Relaxed structures from a DFT study of cyclo[C(CC)CCHCHCH] adsorbed on Al/Ir-terminated IrAl(110)

They can include metastable forms and reference structures, such as a clean host or a free molecule. Learned potentials proposed many of the starting structures, and made any amorphous part.

A slab (Al32C7H3Ir32), relaxed in rev-vdW-DF2 with the first 32 atoms held:
74
Lattice="10.4141 0 0 -3.4714 9.8185 0 0 0 25" pbc="T T F"
Ir 0.868 1.227 6
Al 3.471 1.227 6
Ir 6.075 1.227 6
Al 8.678 1.227 6
Al 0 3.682 6
Ir 2.603 3.682 6
Al 5.207 3.682 6
Ir 7.81 3.682 6
Ir -0.868 6.136 6
Al 1.736 6.136 6
Ir 4.339 6.136 6
Al 6.943 6.136 6
Al -1.736 8.591 6
Ir 0.868 8.591 6
Al 3.471 8.591 6
Ir 6.075 8.591 6
Al 0 0 8.126
Ir 2.603 0 8.126
Al 5.207 0 8.126
Ir 7.81 0 8.126
Ir -0.868 2.455 8.126
Al 1.736 2.455 8.126
Ir 4.339 2.455 8.126
Al 6.943 2.455 8.126
Al -1.736 4.909 8.126
Ir 0.868 4.909 8.126
Al 3.471 4.909 8.126
Ir 6.075 4.909 8.126
Ir -2.603 7.364 8.126
Al 0 7.364 8.126
Ir 2.603 7.364 8.126
Al 5.207 7.364 8.126
Ir 0.844 1.245 10.214
Al 3.471 1.237 10.234
Ir 6.063 1.223 10.204
Ir 2.599 3.686 10.2
Ir 7.811 3.69 10.245
Al 1.723 6.13 10.245
Ir 4.354 6.127 10.204
Ir -0.882 6.159 10.21
Ir 0.864 8.59 10.192
Ir 6.075 8.601 10.248
Al 8.66 1.23 10.266
Al -0.007 3.688 10.295
Al 5.203 3.682 10.308
Al 6.952 6.141 10.287
Al -1.713 8.593 10.277
Al 3.448 8.594 10.268
Ir 2.67 0.07 12.261
Ir 7.655 0.097 12.31
Ir 4.276 2.441 12.287
Ir 0.89 4.915 12.283
Ir 2.545 7.318 12.26
Ir 9.396 2.374 12.408
Ir 6.114 4.985 12.399
Ir -2.557 7.281 12.364
Al 5.076 7.415 12.371
Al -3.267 9.748 12.369
Al 1.692 2.481 12.515
Al 6.808 2.539 12.512
Al -1.662 4.875 12.49
Al 3.485 4.895 12.531
Al -0.018 7.388 12.549
Al 1.709 9.796 12.567
C 9.291 0.893 13.753
C 6.635 7.207 14.022
C 5.556 9.473 14.061
C 6.232 5.862 14.519
C 5.671 8.123 14.552
H 7.007 5.187 14.899
C 5.059 6.063 15.364
C 4.723 7.394 15.382
H 4.568 5.274 15.932
H 3.884 7.851 15.902

A slab (Al32C7H3Ir32), relaxed in rev-vdW-DF2 with the first 32 atoms held:
74
Lattice="10.4141 0 0 -3.4714 9.8185 0 0 0 25" pbc="T T F"
Ir 0.868 1.227 6
Al 3.471 1.227 6
Ir 6.075 1.227 6
Al 8.678 1.227 6
Al 0 3.682 6
Ir 2.603 3.682 6
Al 5.207 3.682 6
Ir 7.81 3.682 6
Ir -0.868 6.136 6
Al 1.736 6.136 6
Ir 4.339 6.136 6
Al 6.943 6.136 6
Al -1.736 8.591 6
Ir 0.868 8.591 6
Al 3.471 8.591 6
Ir 6.075 8.591 6
Al 0 0 8.126
Ir 2.603 0 8.126
Al 5.207 0 8.126
Ir 7.81 0 8.126
Ir -0.868 2.455 8.126
Al 1.736 2.455 8.126
Ir 4.339 2.455 8.126
Al 6.943 2.455 8.126
Al -1.736 4.909 8.126
Ir 0.868 4.909 8.126
Al 3.471 4.909 8.126
Ir 6.075 4.909 8.126
Ir -2.603 7.364 8.126
Al 0 7.364 8.126
Ir 2.603 7.364 8.126
Al 5.207 7.364 8.126
Ir 0.865 1.226 10.206
Al 3.47 1.203 10.238
Ir 6.084 1.231 10.202
Ir 2.562 3.674 10.194
Ir 7.767 3.716 10.244
Ir -0.848 6.122 10.224
Ir 4.345 6.138 10.23
Ir 0.905 8.563 10.225
Ir 6.081 8.601 10.19
Al 8.684 1.25 10.252
Al -0.023 3.671 10.284
Al 5.196 3.667 10.277
Al 1.726 6.122 10.273
Al 6.955 6.151 10.269
Al -1.715 8.594 10.27
Al 3.492 8.62 10.273
Ir 2.634 0.007 12.275
Ir 7.85 0.066 12.275
Ir 4.322 2.366 12.25
Ir 9.531 2.447 12.284
Ir -2.579 7.373 12.265
Ir 2.596 7.368 12.308
Al 3.424 4.696 12.376
Ir 6.064 4.93 12.376
Ir 0.943 4.969 12.392
Al 5.285 7.523 12.425
Al 6.93 2.464 12.519
Al -1.71 4.903 12.476
Al 1.76 9.802 12.524
Al 0.046 0.025 12.551
Al 1.703 2.44 12.553
Al -0.065 7.438 12.714
C 4.83 5.684 13.709
C 3.679 6.312 13.908
C 1.132 6.097 14.137
C 2.453 6.736 14.513
C 0.197 6.726 15.002
H -0.855 6.453 15.085
C 2.226 7.646 15.601
C 0.879 7.623 15.894
H 3.001 8.229 16.095
H 0.392 8.209 16.672

A slab (Al32C7H3Ir32), relaxed in rev-vdW-DF2 with the first 32 atoms held:
74
Lattice="10.4141 0 0 -3.4714 9.8185 0 0 0 25" pbc="T T F"
Ir 0.868 1.227 6
Al 3.471 1.227 6
Ir 6.075 1.227 6
Al 8.678 1.227 6
Al 0 3.682 6
Ir 2.603 3.682 6
Al 5.207 3.682 6
Ir 7.81 3.682 6
Ir -0.868 6.136 6
Al 1.736 6.136 6
Ir 4.339 6.136 6
Al 6.943 6.136 6
Al -1.736 8.591 6
Ir 0.868 8.591 6
Al 3.471 8.591 6
Ir 6.075 8.591 6
Al 0 0 8.126
Ir 2.603 0 8.126
Al 5.207 0 8.126
Ir 7.81 0 8.126
Ir -0.868 2.455 8.126
Al 1.736 2.455 8.126
Ir 4.339 2.455 8.126
Al 6.943 2.455 8.126
Al -1.736 4.909 8.126
Ir 0.868 4.909 8.126
Al 3.471 4.909 8.126
Ir 6.075 4.909 8.126
Ir -2.603 7.364 8.126
Al 0 7.364 8.126
Ir 2.603 7.364 8.126
Al 5.207 7.364 8.126
Ir 6.094 1.228 10.19
Ir 2.625 3.684 10.186
Al 5.209 3.695 10.237
Ir 7.825 3.665 10.217
Ir -0.9 6.098 10.191
Ir 4.306 6.184 10.244
Ir 0.865 8.611 10.197
Ir 6.086 8.582 10.235
Ir 0.88 1.208 10.272
Al 3.485 1.248 10.281
Al 8.685 1.226 10.299
Al 0.013 3.659 10.254
Al 1.762 6.13 10.266
Al 6.903 6.153 10.301
Al -1.759 8.59 10.287
Al 3.472 8.585 10.333
Al -0.029 7.278 12.118
Ir 7.817 0.035 12.323
Ir 4.402 2.488 12.273
Ir 1.073 4.755 12.266
Ir 6.004 4.87 12.28
Al 5.263 0.066 12.384
Ir -0.734 2.547 12.425
Al 8.459 4.973 12.368
Ir 2.497 7.3 12.447
Ir -2.613 7.453 12.409
Ir -0.87 9.778 12.422
Al 10.367 0.051 12.512
Al 1.876 2.376 12.525
Al 6.976 2.464 12.546
Al 3.519 4.909 12.626
Al 5.17 7.354 12.551
C -0.558 4.099 13.715
C -0.165 5.335 13.929
C 0.91 7.624 13.962
C 0.341 8.99 14.23
C -0.192 6.734 14.252
C -1.486 7.482 14.421
C -1.072 8.906 14.505
H 0.956 9.776 14.686
H -2.223 7.113 15.142
H -1.604 9.609 15.146

A slab (Al32C7H3Ir32), relaxed in rev-vdW-DF2 with the first 32 atoms held:
74
Lattice="10.4141 0 0 -3.4714 9.8185 0 0 0 25" pbc="T T F"
Ir 0.868 1.227 6
Al 3.471 1.227 6
Ir 6.075 1.227 6
Al 8.678 1.227 6
Al 0 3.682 6
Ir 2.603 3.682 6
Al 5.207 3.682 6
Ir 7.81 3.682 6
Ir -0.868 6.136 6
Al 1.736 6.136 6
Ir 4.339 6.136 6
Al 6.943 6.136 6
Al -1.736 8.591 6
Ir 0.868 8.591 6
Al 3.471 8.591 6
Ir 6.075 8.591 6
Al 0 0 8.126
Ir 2.603 0 8.126
Al 5.207 0 8.126
Ir 7.81 0 8.126
Ir -0.868 2.455 8.126
Al 1.736 2.455 8.126
Ir 4.339 2.455 8.126
Al 6.943 2.455 8.126
Al -1.736 4.909 8.126
Ir 0.868 4.909 8.126
Al 3.471 4.909 8.126
Ir 6.075 4.909 8.126
Ir -2.603 7.364 8.126
Al 0 7.364 8.126
Ir 2.603 7.364 8.126
Al 5.207 7.364 8.126
Ir 0.829 1.233 10.207
Al 3.473 1.222 10.243
Ir 6.09 1.212 10.198
Ir 2.616 3.662 10.172
Ir 7.85 3.665 10.223
Al 6.948 6.138 10.249
Ir 4.328 6.166 10.216
Ir 0.882 8.57 10.229
Ir 6.055 8.6 10.207
Al 8.684 1.222 10.316
Al 0.012 3.667 10.266
Al 5.216 3.677 10.254
Ir -0.843 6.125 10.253
Al 1.759 6.147 10.252
Al -1.753 8.595 10.261
Al 3.466 8.586 10.295
Ir 2.613 0.036 12.248
Ir 1.089 4.775 12.236
Ir 6.103 4.894 12.248
Ir 4.39 2.407 12.262
Ir 7.763 7.359 12.263
Ir 4.317 9.791 12.312
Ir -0.755 2.522 12.397
Ir 2.614 7.207 12.417
Al 0.012 0.018 12.507
Al 1.819 2.401 12.549
Al 6.969 2.451 12.472
Al 3.607 4.817 12.521
Al -0.151 7.497 12.496
Al 1.736 9.774 12.502
Al 8.633 4.95 12.581
Al 5.192 7.335 12.553
C 1.159 6.5 13.709
C 0.392 5.487 14.104
C -1.23 3.518 14.195
C -0.625 4.77 14.753
H 7.621 2.228 15.13
C 8.229 3.133 15.175
C -1.238 5.036 16.018
C 8.243 4.037 16.265
H -1 5.886 16.655
H 7.611 3.963 17.148

A slab (Al32C7H3Ir32), relaxed in rev-vdW-DF2 with the first 32 atoms held:
74
Lattice="10.4141 0 0 -3.4714 9.8185 0 0 0 25" pbc="T T F"
Ir 0.868 1.227 6
Al 3.471 1.227 6
Ir 6.075 1.227 6
Al 8.678 1.227 6
Al 0 3.682 6
Ir 2.603 3.682 6
Al 5.207 3.682 6
Ir 7.81 3.682 6
Ir -0.868 6.136 6
Al 1.736 6.136 6
Ir 4.339 6.136 6
Al 6.943 6.136 6
Al -1.736 8.591 6
Ir 0.868 8.591 6
Al 3.471 8.591 6
Ir 6.075 8.591 6
Al 0 0 8.126
Ir 2.603 0 8.126
Al 5.207 0 8.126
Ir 7.81 0 8.126
Ir -0.868 2.455 8.126
Al 1.736 2.455 8.126
Ir 4.339 2.455 8.126
Al 6.943 2.455 8.126
Al -1.736 4.909 8.126
Ir 0.868 4.909 8.126
Al 3.471 4.909 8.126
Ir 6.075 4.909 8.126
Ir -2.603 7.364 8.126
Al 0 7.364 8.126
Ir 2.603 7.364 8.126
Al 5.207 7.364 8.126
Ir 0.874 1.224 10.193
Al 3.48 1.224 10.246
Ir 6.08 1.225 10.203
Al 8.68 1.225 10.239
Al -0.021 3.661 10.243
Ir 2.619 3.685 10.215
Ir 7.777 3.687 10.217
Ir -0.889 6.168 10.201
Al -1.706 8.616 10.246
Ir 0.913 8.572 10.214
Ir 6.117 8.571 10.22
Al 5.198 3.682 10.318
Al 1.738 6.12 10.275
Al 6.935 6.122 10.275
Ir 4.323 6.153 10.258
Al 3.474 8.604 10.301
Ir 0.806 4.842 12.217
Ir 2.645 0.004 12.255
Ir 7.877 0.052 12.275
Ir 4.327 2.372 12.291
Ir 9.541 2.394 12.273
Ir 6.164 4.901 12.383
Ir -2.526 7.285 12.371
Ir 2.523 7.308 12.393
Al -0.003 7.36 12.418
Al 5.129 7.47 12.383
Al 1.71 2.408 12.529
Al -1.683 4.791 12.499
Al -3.416 9.816 12.505
Al 1.785 9.788 12.512
Al 6.928 2.449 12.557
Al 3.424 4.694 12.647
C 6.823 6.697 13.833
C 3.202 6.041 14.109
C 5.661 6.131 14.142
C 4.439 6.491 14.735
C 2.17 6.87 14.679
H 1.131 6.558 14.788
C 4.147 7.491 15.72
C 2.795 7.743 15.668
H 4.885 7.999 16.337
H 2.256 8.463 16.282
